Relaxed structures from a DFT study of these cases:
- a Ge dangling bond (backed by two Ge and one O) with added Cl near the interface of HfO2 on Ge(001)
- a Ge dangling bond (backed by two Ge and one O) near the interface of HfO2 on Ge(001)

They can include metastable forms and reference structures, such as a clean host or a free molecule. Learned potentials proposed many of the starting structures, and made any amorphous part.

A periodic cell (ClGe88H3Hf37O86), relaxed in r2SCAN:
215
Lattice="11.3521 0 0 0 11.3521 0 -0.0988 -0.4446 27.7928" pbc="T T T"
Ge 0.411 2.484 0.479
Ge 8.156 5.51 0.516
Ge 5.854 7.962 0.516
Ge 2.709 0.038 0.583
Ge 8.639 0.112 0.669
Ge 5.115 3.267 0.705
Ge 3.316 5.056 0.695
Ge 10.898 9.001 0.737
Ge 9.758 7.022 1.729
Ge 7.035 9.843 1.732
Ge 4.195 1.393 1.964
Ge 10.07 1.473 2.047
Ge 1.47 4.128 1.97
Ge 4.201 6.939 1.992
Ge 6.932 4.142 2.082
Ge 1.308 10.043 2.089
Ge 11.287 5.639 3.188
Ge 5.647 11.253 3.245
Ge 2.756 8.457 3.309
Ge 8.441 8.463 3.276
Ge 8.5 2.799 3.386
Ge 2.778 2.713 3.475
Ge 5.636 5.645 3.503
Ge 11.327 0.036 3.578
Ge 7.077 1.292 4.718
Ge 1.348 7.004 4.699
Ge 4.215 9.883 4.727
Ge 4.213 4.164 4.83
Ge 9.904 4.274 4.753
Ge 7.065 7.101 4.817
Ge 9.859 9.844 4.776
Ge 1.4 1.404 4.968
Ge 11.306 8.418 6.149
Ge 2.839 -0.083 6.244
Ge 8.459 -0.084 6.186
Ge 5.674 2.728 6.163
Ge 11.293 2.857 6.25
Ge 2.77 5.608 6.16
Ge 8.491 5.67 6.201
Ge 5.62 8.491 6.202
Ge 4.277 1.347 7.634
Ge 9.869 1.36 7.598
Ge 1.396 4.243 7.649
Ge 7.071 4.184 7.57
Ge 4.183 7.032 7.577
Ge 9.917 7.048 7.639
Ge 1.374 9.822 7.583
Ge 7.062 9.882 7.63
Ge 11.307 -0.092 8.976
Ge 2.837 2.788 9.014
Ge 8.485 2.8 9.02
Ge 5.614 5.594 8.966
Ge 2.765 8.414 9.023
Ge 8.507 8.487 9.043
Ge 5.672 -0.071 9.058
Ge -0.024 5.635 9.058
Ge 1.39 1.328 10.349
Ge 7.051 7.018 10.35
Ge 7.096 1.37 10.443
Ge 9.948 4.176 10.448
Ge 4.207 9.834 10.393
Ge 4.224 4.217 10.469
Ge 1.345 7.05 10.508
Ge 9.936 9.892 10.509
Ge 2.785 -0.081 11.76
Ge 0.022 2.689 11.829
Ge 5.667 2.764 11.845
Ge 8.512 5.667 11.762
Ge 5.609 8.384 11.77
Ge 8.562 0.035 11.898
Ge 2.722 5.579 11.893
Ge -0.016 8.476 11.999
Ge 7.036 9.91 13.075
Ge 4.146 1.359 13.175
Ge 7.275 4.086 13.151
Ge 4.179 6.976 13.245
Ge 1.312 4.147 13.322
Ge 10.041 1.345 13.427
Ge 9.882 6.994 13.36
Ge 1.478 9.93 13.352
Ge 5.875 5.627 14.301
Ge 5.498 -0.178 14.446
Ge 8.171 8.348 14.531
Ge 9.12 3.285 14.615
Ge 10.802 5.097 14.559
Ge 3.182 8.734 14.636
Ge 2.616 2.545 14.681
O 6.745 7.21 14.696
Ge 0.265 0.083 14.908
O 4.388 9.988 15.245
O 1.478 1.343 15.53
H 6.316 0.491 15.564
O 5.823 5.181 16.014
H 11.252 5.351 15.985
O 3.554 2.839 16.103
O 2.582 8.448 16.231
O 7.986 8.789 16.24
O 8.724 2.981 16.32
O 2.989 5.618 16.341
O 10.881 10.786 16.334
O 8.448 5.902 16.653
Hf 6.565 7.09 16.851
O 0.009 7.899 17.013
O 4.939 8.03 17.209
O 4.318 0.523 17.334
Hf 1.831 6.89 17.424
O 8.078 0.473 17.46
O 5.776 3 17.487
Hf 7.486 4.153 17.46
Hf 3.98 4.386 17.529
O 2.077 10.63 17.533
Hf 4.018 9.785 17.579
Hf 2.421 1.292 17.708
O 0.253 5.63 17.906
Hf 6.206 1.077 17.951
Hf 0.245 9.695 18.034
O 2.188 3.315 18.083
Hf 8.165 9.8 18.129
Hf 9.818 6.699 18.187
O 6.103 10.255 18.16
O 5.837 5.591 18.356
Hf 9.726 1.529 18.473
O 7.608 7.676 18.508
O 0.491 1.183 18.559
O 9.851 8.601 18.829
O 9.856 10.877 18.817
O 10.449 3.452 18.943
O 2.804 5.662 18.876
O 1.876 8.318 18.896
O 8.019 2.673 18.96
O 8.326 5.217 18.955
Hf 0.891 4.251 19.269
O 3.965 9.874 19.594
O 2.874 1.102 19.74
O 4.237 3.736 19.836
O 5.754 0.941 19.851
Hf 6.79 6.407 19.918
O 0.573 10.194 20.059
O 7.752 10.167 20.098
O 10.233 6.125 20.161
Hf 9.053 3.966 20.455
O 5.978 8.142 20.489
Hf 0.981 0.839 20.638
O 10.062 1.36 20.574
Hf 5.766 10.226 20.599
O 1.252 2.854 20.801
Hf 3.403 5.413 20.83
Hf 2.423 9.086 20.762
Hf 4.424 2.066 20.868
Hf 9.585 10.379 20.926
O 1.245 5.426 20.987
O 7.851 5.385 21.312
O 3.349 7.337 21.333
O 5.37 5.76 21.445
O 10.451 3.862 21.896
Hf 10.999 6.743 21.911
O 9.544 8.564 21.864
O 2.023 10.836 21.984
O 8.054 2.976 22.051
O 4.174 9.525 22.059
O 5.44 0.314 22.215
O 0.904 8.328 22.151
O 10.911 -0.121 22.34
O 8.37 0.118 22.311
O 5.345 3.135 22.447
Hf 5.191 7.739 22.363
O 3.223 1.748 22.466
O 3.046 4.378 22.515
Hf 1.023 3.86 22.601
Hf 9.672 1.816 22.729
O 6.765 9.24 22.663
Hf 6.769 4.484 22.755
Hf 3.657 -0.116 23.289
O 9.556 6.444 23.322
O 6.83 6.661 23.32
O 0.363 2.041 23.404
O 0.612 5.669 23.484
Hf 0.603 9.901 23.454
Hf 8.388 8.201 23.597
Hf 6.847 -0.165 23.72
Hf 3.9 3.197 23.948
O 4.858 7.637 24.335
O 9.555 3.343 24.413
O 10.293 9.101 24.387
O 2.419 9.942 24.356
O 9.136 0.924 24.577
O 5.017 10.441 24.615
O 6.611 1.664 24.705
O 1.909 3.69 24.658
O 7.411 4.5 24.72
O 4.931 4.766 24.683
O 3.133 1.405 24.913
O 7.932 9.847 24.891
Hf 9.414 5.35 25.005
O 0.221 -0.107 25.135
Hf 1.156 1.713 25.239
O 2.473 7.365 25.239
Hf 6.141 6.327 25.283
Hf 1.499 5.676 25.38
O 8.157 6.973 25.443
Hf 3.76 8.904 25.504
Hf 8.168 2.473 25.584
Hf 9.665 10.623 25.593
O 11.02 5.609 26.097
O 11.232 2.492 26.646
O 5.212 7.788 26.679
O 2.628 5.014 26.928
Cl 0.722 8.211 26.872
O 8.429 0.635 26.975
O 8.599 4.084 26.962
H 5.497 2.44 27.083
O 3.419 9.919 27.256
O 1.565 0.864 27.585
O 6.696 6.067 27.618
O 9.738 9.822 27.653

A periodic cell (ClGe88H3Hf37O86), relaxed in r2SCAN:
215
Lattice="11.3521 0 0 0 11.3521 0 -0.0988 -0.4446 27.7928" pbc="T T T"
Cl 1.349 7.83 0.01
Ge 0.39 2.489 0.467
Ge 8.145 5.498 0.517
Ge 5.859 7.952 0.498
Ge 2.693 0.06 0.577
Ge 3.336 5.056 0.623
Ge 5.126 3.262 0.687
Ge 8.799 11.312 0.665
Ge 10.994 8.893 0.88
Ge 7.084 9.802 1.716
Ge 9.716 6.993 1.794
Ge 4.211 1.389 1.947
Ge 1.475 4.151 1.917
Ge 4.197 6.934 1.971
Ge 10.098 1.441 2.052
Ge 6.929 4.131 2.084
Ge 1.335 10.096 2.151
Ge 11.295 5.628 3.189
Ge 5.68 11.245 3.217
Ge 8.423 8.443 3.319
Ge 2.782 8.468 3.315
Ge 2.779 2.725 3.44
Ge 8.505 2.775 3.368
Ge 5.634 5.646 3.493
Ge -0.011 0.064 3.63
Ge 7.085 1.284 4.714
Ge 9.919 4.252 4.744
Ge 1.358 7.009 4.691
Ge 4.248 9.879 4.724
Ge 4.212 4.163 4.817
Ge 7.053 7.083 4.842
Ge 9.864 9.843 4.787
Ge 1.429 1.433 4.985
Ge 11.315 8.415 6.149
Ge 2.865 -0.078 6.237
Ge 8.463 -0.086 6.193
Ge 5.675 2.726 6.152
Ge 2.773 5.609 6.154
Ge 8.501 5.651 6.196
Ge 5.625 8.489 6.221
Ge 11.303 2.861 6.265
Ge 4.289 1.349 7.637
Ge 9.877 1.358 7.602
Ge 7.075 4.176 7.567
Ge 4.182 7.029 7.581
Ge 9.923 7.041 7.634
Ge 1.387 9.826 7.575
Ge 7.07 9.881 7.64
Ge 1.403 4.252 7.656
Ge 11.317 -0.095 8.974
Ge 2.843 2.789 9.014
Ge 8.489 2.796 9.022
Ge 5.62 5.591 8.964
Ge 2.768 8.415 9.023
Ge 8.515 8.481 9.044
Ge 5.68 -0.071 9.064
Ge -0.02 5.639 9.063
Ge 1.394 1.329 10.347
Ge 7.102 1.369 10.448
Ge 9.95 4.178 10.449
Ge 7.055 7.014 10.35
Ge 4.211 9.834 10.393
Ge 4.231 4.216 10.47
Ge 1.347 7.055 10.511
Ge 9.943 9.889 10.508
Ge 2.788 -0.081 11.758
Ge 0.023 2.69 11.827
Ge 5.673 2.765 11.848
Ge 8.515 5.666 11.767
Ge 5.614 8.384 11.769
Ge 8.568 0.031 11.899
Ge 2.726 5.58 11.89
Ge -0.015 8.476 12.003
Ge 7.04 9.908 13.077
Ge 4.148 1.36 13.173
Ge 7.277 4.086 13.158
Ge 4.182 6.976 13.243
Ge 1.313 4.149 13.319
Ge 10.043 1.347 13.426
Ge 9.882 6.995 13.366
Ge 1.478 9.934 13.35
Ge 5.875 5.629 14.304
Ge 5.497 -0.179 14.442
Ge 8.172 8.348 14.54
Ge 9.123 3.283 14.623
Ge 10.805 5.096 14.56
Ge 3.179 8.733 14.63
Ge 2.617 2.548 14.676
O 6.745 7.21 14.703
Ge 0.266 0.088 14.906
O 4.383 9.99 15.238
O 1.477 1.349 15.526
H 6.314 0.486 15.564
O 5.814 5.183 16.017
H 11.253 5.348 15.987
O 3.558 2.849 16.095
O 2.572 8.451 16.224
O 7.984 8.788 16.249
O 8.729 2.979 16.33
O 2.976 5.624 16.331
O 10.875 10.793 16.329
O 8.439 5.898 16.658
Hf 6.558 7.091 16.857
O -0.01 7.902 17.009
O 4.935 8.039 17.196
O 4.311 0.523 17.325
Hf 1.812 6.891 17.416
O 8.068 0.471 17.459
O 5.77 3.003 17.487
Hf 7.48 4.151 17.463
Hf 3.971 4.396 17.52
O 2.065 10.635 17.524
Hf 4.004 9.789 17.564
Hf 2.411 1.296 17.708
Hf 6.197 1.079 17.947
O 0.234 5.634 17.913
Hf 0.233 9.699 18.027
O 2.181 3.322 18.071
Hf 8.157 9.802 18.14
Hf 9.8 6.705 18.193
O 6.096 10.255 18.175
O 5.821 5.598 18.357
Hf 9.718 1.532 18.472
O 7.602 7.674 18.515
O 0.483 1.197 18.557
O 9.845 8.608 18.838
O 9.848 10.882 18.813
O 2.792 5.668 18.866
O 1.863 8.323 18.881
O 8.008 2.667 18.966
O 10.43 3.454 18.953
O 8.304 5.214 18.963
Hf 0.877 4.243 19.263
O 3.954 9.878 19.576
O 2.868 1.109 19.733
O 5.742 0.947 19.845
O 4.228 3.745 19.832
Hf 6.772 6.402 19.927
O 0.566 10.205 20.049
O 7.749 10.177 20.113
O 10.202 6.138 20.164
Hf 9.027 3.967 20.465
O 5.971 8.143 20.491
O 10.067 1.344 20.585
Hf 5.753 10.227 20.581
Hf 0.98 0.844 20.651
Hf 2.418 9.093 20.741
O 1.246 2.862 20.796
Hf 3.387 5.425 20.819
Hf 4.416 2.075 20.859
Hf 9.592 10.383 20.928
O 1.225 5.434 20.974
O 7.819 5.375 21.327
O 3.343 7.347 21.315
O 5.349 5.762 21.454
O 10.437 3.87 21.888
Hf 10.985 6.752 21.901
O 9.55 8.57 21.875
O 4.179 9.534 22.04
O 2.031 10.836 21.963
O 8.044 2.972 22.065
O 0.911 8.32 22.117
O 5.447 0.315 22.211
O 8.379 0.119 22.345
O 10.915 -0.154 22.35
Hf 5.175 7.741 22.369
O 3.209 1.751 22.452
O 5.332 3.115 22.457
O 3.023 4.387 22.501
Hf 0.998 3.874 22.595
Hf 9.668 1.807 22.73
O 6.758 9.223 22.683
Hf 6.745 4.471 22.782
Hf 3.661 -0.11 23.271
O 9.533 6.436 23.303
O 6.808 6.678 23.33
O 0.369 2.025 23.365
Hf 0.621 9.865 23.444
O 0.607 5.692 23.48
Hf 8.387 8.201 23.599
Hf 6.83 -0.192 23.724
Hf 3.855 3.214 23.932
O 4.749 7.57 24.325
O 2.444 9.946 24.31
O 9.574 3.37 24.401
O 10.351 9.036 24.415
O 9.297 0.938 24.612
O 1.861 3.698 24.638
O 4.958 4.754 24.617
O 5.013 10.436 24.612
O 6.744 1.615 24.747
O 7.418 4.516 24.738
O 3.118 1.418 24.901
O 7.986 9.862 24.87
Hf 9.387 5.373 24.991
O 0.294 -0.151 25.134
Hf 1.138 1.712 25.213
Hf 6.125 6.322 25.271
O 2.291 7.48 25.267
Hf 1.457 5.724 25.383
O 8.139 6.995 25.436
Hf 3.708 8.892 25.498
Hf 8.29 2.434 25.62
Hf 9.738 10.587 25.587
O 10.987 5.676 26.087
O 11.172 2.452 26.628
O 5.201 7.793 26.665
O 2.751 4.961 26.803
O 8.552 0.506 26.995
O 8.629 4.067 26.985
H 5.531 2.431 27.075
O 3.324 9.917 27.221
O 1.564 0.894 27.583
O 6.692 6.052 27.597
O 9.953 9.68 27.603

A periodic cell (ClGe88H3Hf37O86), relaxed in r2SCAN:
215
Lattice="11.3521 0 0 0 11.3521 0 -0.0988 -0.4446 27.7928" pbc="T T T"
Ge 0.381 2.465 0.431
Ge 7.928 5.409 0.532
Ge 5.81 7.998 0.541
Ge 2.622 0.006 0.589
Ge 8.502 0.083 0.623
Ge 3.187 5.05 0.607
Ge 10.811 8.944 0.557
Ge 5 3.255 0.676
Ge 10.106 6.549 0.675
Ge 7.051 9.781 1.819
Ge 4.13 1.364 1.945
Ge 4.094 6.935 1.914
Ge 9.973 1.459 1.956
Ge 1.451 4.056 1.96
Ge 1.17 9.982 2.017
Ge 6.762 4.102 2.14
Ge 11.2 5.633 2.937
Ge 8.63 8.305 3.099
Ge 5.595 11.229 3.218
Ge 8.419 2.779 3.347
Ge 2.66 8.444 3.252
Ge 11.208 0.008 3.515
Ge 2.754 2.686 3.476
Ge 5.53 5.695 3.499
Ge 9.84 4.318 4.629
Ge 1.215 6.984 4.586
Ge 6.998 1.29 4.699
Ge 7.056 7.189 4.704
Ge 9.717 9.831 4.726
Ge 4.128 9.88 4.68
Ge 4.136 4.192 4.824
Ge 1.307 1.379 4.901
Ge 5.612 2.752 6.138
Ge 2.656 5.631 6.11
Ge 8.418 5.697 6.109
Ge 11.222 8.435 6.075
Ge 5.562 8.494 6.136
Ge 2.757 -0.082 6.2
Ge 8.392 -0.068 6.167
Ge 11.215 2.878 6.162
Ge 7.033 4.207 7.523
Ge 4.115 7.046 7.518
Ge 1.308 9.81 7.537
Ge 4.207 1.353 7.592
Ge 9.807 1.389 7.555
Ge 1.315 4.243 7.602
Ge 9.855 7.051 7.58
Ge 6.987 9.89 7.593
Ge 11.254 -0.077 8.925
Ge 5.556 5.608 8.913
Ge 5.609 -0.058 9.031
Ge 2.774 2.799 8.975
Ge 8.437 2.824 8.993
Ge 11.263 5.645 9.024
Ge 2.716 8.427 8.989
Ge 8.451 8.495 8.995
Ge 1.337 1.334 10.319
Ge 6.996 7.029 10.309
Ge 7.045 1.387 10.414
Ge 4.176 4.228 10.43
Ge 9.898 4.19 10.436
Ge 4.148 9.848 10.377
Ge 1.303 7.057 10.476
Ge 9.887 9.907 10.466
Ge 8.453 5.684 11.737
Ge 5.571 8.4 11.743
Ge 2.732 -0.061 11.755
Ge -0.014 2.698 11.817
Ge 5.619 2.784 11.825
Ge 8.525 0.053 11.87
Ge 2.689 5.592 11.873
Ge 11.297 8.497 11.964
Ge 7.225 4.107 13.143
Ge 7.004 9.925 13.051
Ge 4.104 1.379 13.174
Ge 4.155 6.991 13.23
Ge 1.287 4.153 13.315
Ge 9.845 7.012 13.316
Ge 10.002 1.359 13.422
Ge 1.426 9.953 13.359
Ge 5.849 5.652 14.324
Ge 5.471 -0.165 14.428
Ge 10.767 5.12 14.526
Ge 8.159 8.375 14.508
Ge 9.084 3.307 14.597
Ge 3.161 8.759 14.615
Ge 2.592 2.557 14.715
O 6.742 7.229 14.718
Ge 0.224 0.11 14.941
O 4.379 9.996 15.256
H 6.287 0.509 15.555
O 1.45 1.359 15.575
H 11.225 5.398 15.944
O 5.844 5.21 16.044
O 3.526 2.821 16.165
O 2.604 8.443 16.228
O 8.02 8.812 16.233
O 8.716 3.007 16.312
O 3.054 5.611 16.398
O 10.864 10.825 16.399
O 8.492 5.926 16.689
Hf 6.614 7.101 16.858
O 0.032 7.943 17.095
O 4.969 8.015 17.258
O 4.329 0.519 17.366
O 8.119 0.504 17.491
O 5.817 3.017 17.52
Hf 7.554 4.183 17.509
Hf 1.906 6.898 17.45
O 2.099 10.644 17.528
Hf 4.017 4.374 17.581
Hf 4.021 9.763 17.575
Hf 2.446 1.315 17.735
Hf 6.22 1.085 17.915
O 0.341 5.644 17.87
Hf 0.301 9.744 18.064
Hf 8.206 9.838 18.108
O 2.223 3.323 18.172
Hf 9.913 6.737 18.212
O 6.143 10.257 18.16
O 5.953 5.585 18.397
Hf 9.757 1.572 18.527
O 7.699 7.702 18.499
O 0.524 1.142 18.621
O 10.581 3.482 18.915
O 1.987 8.329 18.897
O 9.876 10.929 18.93
O 8.114 2.736 18.993
O 8.471 5.243 18.989
O 2.856 5.663 18.955
O 9.911 8.637 18.983
Hf 0.973 4.366 19.341
O 3.982 9.888 19.596
O 5.826 0.952 19.83
O 2.904 1.111 19.795
O 4.286 3.722 19.886
Hf 6.919 6.441 19.919
O 10.479 6.07 20.134
O 7.782 10.066 20.079
O 0.652 10.152 20.075
Hf 9.278 4.01 20.48
O 6.002 8.136 20.459
Hf 5.794 10.214 20.54
Hf 0.955 0.853 20.654
O 10.129 1.653 20.66
Hf 2.452 9.053 20.783
Hf 4.481 2.031 20.872
O 1.308 2.871 20.864
Hf 3.507 5.364 20.942
Hf 9.625 10.053 20.894
O 1.422 5.409 21.135
O 8.043 5.464 21.323
O 5.505 5.754 21.427
O 3.42 7.305 21.359
O 9.493 8.285 21.868
O 8.198 3.01 22.044
O 10.617 4.274 22.003
O 4.197 9.506 22.044
O 2.017 10.838 22.017
Hf 11.061 6.502 22.061
O 10.88 -0.221 22.229
O 8.403 -0.015 22.198
O 5.453 0.296 22.18
O 0.892 8.256 22.198
Hf 5.252 7.742 22.347
O 5.419 3.199 22.417
O 3.312 1.786 22.532
O 6.802 9.223 22.636
Hf 9.595 1.641 22.726
Hf 1.159 3.785 22.696
Hf 6.896 4.521 22.657
O 3.186 4.529 22.806
Hf 3.65 -0.162 23.28
O 6.861 6.628 23.335
O 0.263 2.026 23.412
Hf 0.592 9.857 23.455
Hf 6.855 -0.31 23.646
O 9.685 6.338 23.604
O 0.847 5.58 23.727
Hf 8.43 8.056 23.667
Hf 4.184 2.905 24.081
O 4.897 7.629 24.311
O 10.216 9.106 24.325
O 2.404 9.901 24.367
O 8.636 0.796 24.477
O 9.343 3.21 24.537
O 5.061 10.394 24.569
O 6.097 1.862 24.676
O 2.101 3.383 24.661
O 7.213 4.498 24.687
O 3.187 1.161 24.928
O 7.849 9.684 24.903
O 0.032 -0.085 25.04
O 4.574 4.833 25.018
Hf 2.524 5.514 24.959
Hf 9.29 5.19 25.229
Hf 1.187 1.622 25.26
Hf 6.089 6.327 25.34
O 2.678 7.378 25.355
O 8.087 6.869 25.534
Hf 7.806 2.412 25.569
Hf 3.839 8.975 25.555
Hf 9.525 10.593 25.559
O -0.07 2.512 26.584
Cl 0.621 8.256 26.636
O 5.311 7.902 26.663
O 10.44 5.549 26.819
O 8.236 0.598 26.904
O 2.367 5.003 26.875
O 8.205 3.887 26.953
H 5.472 2.4 27.092
O 3.415 9.927 27.278
O 1.503 0.799 27.498
O 6.509 6.008 27.617
O 9.621 9.825 27.555

A periodic cell (ClGe88H3Hf37O86), relaxed in HSE06:
215
Lattice="11.3521 0 0 0 11.3521 0 -0.0988 -0.4446 27.7928" pbc="T T T"
Ge 0.419 2.474 0.493
Ge 8.152 5.514 0.521
Ge 5.86 7.968 0.514
Ge 2.705 0.029 0.59
Ge 8.65 0.096 0.674
Ge 5.101 3.27 0.718
Ge 3.307 5.057 0.703
Ge 10.892 8.993 0.755
Ge 9.753 7.017 1.744
Ge 7.037 9.841 1.741
Ge 4.19 1.388 1.97
Ge 1.468 4.123 1.981
Ge 4.206 6.941 1.991
Ge 10.073 1.465 2.055
Ge 6.929 4.142 2.085
Ge 1.307 10.037 2.099
Ge 11.284 5.636 3.193
Ge 5.648 11.253 3.249
Ge 2.758 8.452 3.311
Ge 8.438 8.46 3.285
Ge 8.499 2.797 3.385
Ge 2.778 2.709 3.482
Ge 5.635 5.645 3.505
Ge 11.329 0.033 3.588
Ge 7.078 1.292 4.717
Ge 1.348 7.001 4.699
Ge 4.214 9.881 4.727
Ge 4.214 4.163 4.83
Ge 9.901 4.272 4.754
Ge 7.062 7.1 4.822
Ge 9.858 9.841 4.78
Ge 1.4 1.402 4.977
Ge 11.306 8.414 6.148
Ge 2.841 -0.086 6.247
Ge 8.458 -0.083 6.185
Ge 5.674 2.727 6.162
Ge 2.768 5.607 6.158
Ge 8.49 5.668 6.202
Ge 5.616 8.492 6.203
Ge 11.289 2.857 6.251
Ge 4.277 1.347 7.634
Ge 9.867 1.36 7.598
Ge 1.394 4.242 7.646
Ge 7.069 4.183 7.569
Ge 4.178 7.032 7.574
Ge 9.917 7.047 7.639
Ge 1.373 9.82 7.583
Ge 7.059 9.884 7.626
Ge 11.305 -0.093 8.971
Ge 2.833 2.787 9.008
Ge 8.482 2.8 9.02
Ge 5.61 5.594 8.96
Ge 2.764 8.413 9.023
Ge 8.506 8.492 9.035
Ge 5.671 -0.073 9.058
Ge -0.022 5.634 9.056
Ge 1.388 1.327 10.343
Ge 7.047 7.023 10.335
Ge 7.094 1.369 10.441
Ge 9.949 4.176 10.444
Ge 4.205 9.833 10.392
Ge 4.217 4.219 10.461
Ge 1.345 7.048 10.509
Ge 9.934 9.893 10.504
Ge 8.514 5.681 11.741
Ge 2.781 -0.081 11.757
Ge 0.018 2.686 11.823
Ge 5.657 2.765 11.831
Ge 5.61 8.383 11.765
Ge 8.563 0.035 11.894
Ge 2.723 5.578 11.896
Ge -0.018 8.477 11.991
Ge 7.269 4.096 13.109
Ge 7.035 9.91 13.067
Ge 4.14 1.365 13.169
Ge 4.185 6.976 13.245
Ge 1.308 4.141 13.316
Ge 9.876 7.002 13.348
Ge 1.471 9.929 13.348
Ge 10.037 1.344 13.423
Ge 5.894 5.635 14.294
Ge 5.49 -0.179 14.432
Ge 10.785 5.09 14.536
Ge 8.174 8.356 14.529
Ge 9.09 3.29 14.577
Ge 3.179 8.732 14.633
Ge 2.604 2.538 14.682
O 6.761 7.21 14.686
Ge 0.261 0.078 14.908
O 4.373 9.996 15.22
H 6.316 0.483 15.549
O 1.468 1.336 15.515
O 5.854 5.181 15.998
H 11.236 5.339 15.963
O 3.527 2.829 16.11
O 2.595 8.436 16.228
O 7.991 8.794 16.233
O 8.653 3.004 16.262
O 10.895 10.758 16.325
O 3 5.609 16.351
O 8.459 5.914 16.659
Hf 6.579 7.094 16.842
O 0.029 7.877 17.003
O 4.966 8.057 17.172
O 4.323 0.524 17.333
Hf 1.832 6.879 17.422
O 8.088 0.472 17.485
O 5.766 3.003 17.492
Hf 7.472 4.159 17.455
Hf 3.968 4.371 17.541
O 2.083 10.628 17.523
Hf 4.027 9.793 17.561
Hf 2.419 1.284 17.708
O 0.255 5.612 17.902
Hf 6.212 1.081 17.956
Hf 0.253 9.675 18.032
O 2.191 3.305 18.096
Hf 8.173 9.794 18.142
Hf 9.826 6.681 18.171
O 6.105 10.269 18.178
O 5.84 5.6 18.342
Hf 9.725 1.517 18.515
O 7.597 7.685 18.508
O 0.488 1.184 18.562
O 9.851 8.589 18.774
O 9.86 10.863 18.85
O 2.796 5.65 18.881
O 1.866 8.303 18.892
O 8.018 2.685 18.951
O 10.442 3.446 18.951
O 8.32 5.225 18.951
Hf 0.888 4.241 19.274
O 3.96 9.858 19.574
O 2.874 1.101 19.739
O 5.745 0.95 19.85
O 4.236 3.743 19.842
Hf 6.786 6.413 19.912
O 0.609 10.193 20.044
O 7.747 10.173 20.109
O 10.233 6.12 20.163
Hf 9.049 3.986 20.455
O 5.984 8.147 20.499
Hf 0.987 0.829 20.636
O 10.05 1.355 20.588
Hf 5.751 10.228 20.576
O 1.245 2.846 20.807
Hf 3.401 5.418 20.832
Hf 2.424 9.085 20.75
Hf 4.421 2.072 20.872
O 1.243 5.418 20.987
Hf 9.559 10.411 20.963
O 7.838 5.393 21.308
O 3.351 7.339 21.339
O 5.367 5.769 21.441
O 10.449 3.86 21.896
Hf 11 6.747 21.912
O 9.551 8.584 21.876
O 4.183 9.532 22.038
O 2.027 10.83 21.983
O 8.058 2.997 22.051
O 0.904 8.33 22.141
O 5.439 0.309 22.21
O 10.928 -0.109 22.336
O 8.376 0.138 22.343
Hf 5.193 7.745 22.365
O 3.228 1.743 22.466
O 5.346 3.133 22.451
O 3.044 4.37 22.506
Hf 1.021 3.868 22.598
Hf 9.674 1.842 22.744
O 6.773 9.234 22.686
Hf 6.763 4.493 22.757
Hf 3.657 -0.123 23.281
O 9.56 6.457 23.326
O 6.823 6.664 23.321
O 0.359 2.059 23.415
Hf 0.609 9.901 23.446
O 0.621 5.678 23.48
Hf 8.397 8.211 23.609
Hf 6.827 -0.182 23.726
Hf 3.892 3.2 23.94
O 4.846 7.633 24.335
O 2.43 9.923 24.338
O 9.545 3.364 24.415
O 10.304 9.111 24.392
O 9.207 0.951 24.607
O 5.012 10.444 24.612
O 6.658 1.642 24.722
O 1.911 3.697 24.653
O 7.408 4.517 24.721
O 4.936 4.764 24.667
O 3.127 1.411 24.905
O 7.954 9.87 24.892
Hf 9.4 5.362 25.008
O 0.252 -0.116 25.134
Hf 1.154 1.717 25.238
Hf 6.14 6.328 25.273
O 2.471 7.362 25.278
Hf 1.495 5.674 25.388
O 8.15 6.988 25.437
Hf 3.754 8.896 25.512
Hf 8.196 2.463 25.601
Hf 9.687 10.631 25.599
O 11.014 5.614 26.085
O 11.241 2.477 26.663
O 5.223 7.794 26.68
O 2.61 4.997 26.939
Cl 0.718 8.191 26.907
O 8.445 0.621 26.988
O 8.595 4.094 26.967
H 5.473 2.44 27.094
O 3.409 9.918 27.257
O 1.564 0.856 27.613
O 6.71 6.085 27.632
O 9.743 9.809 27.666
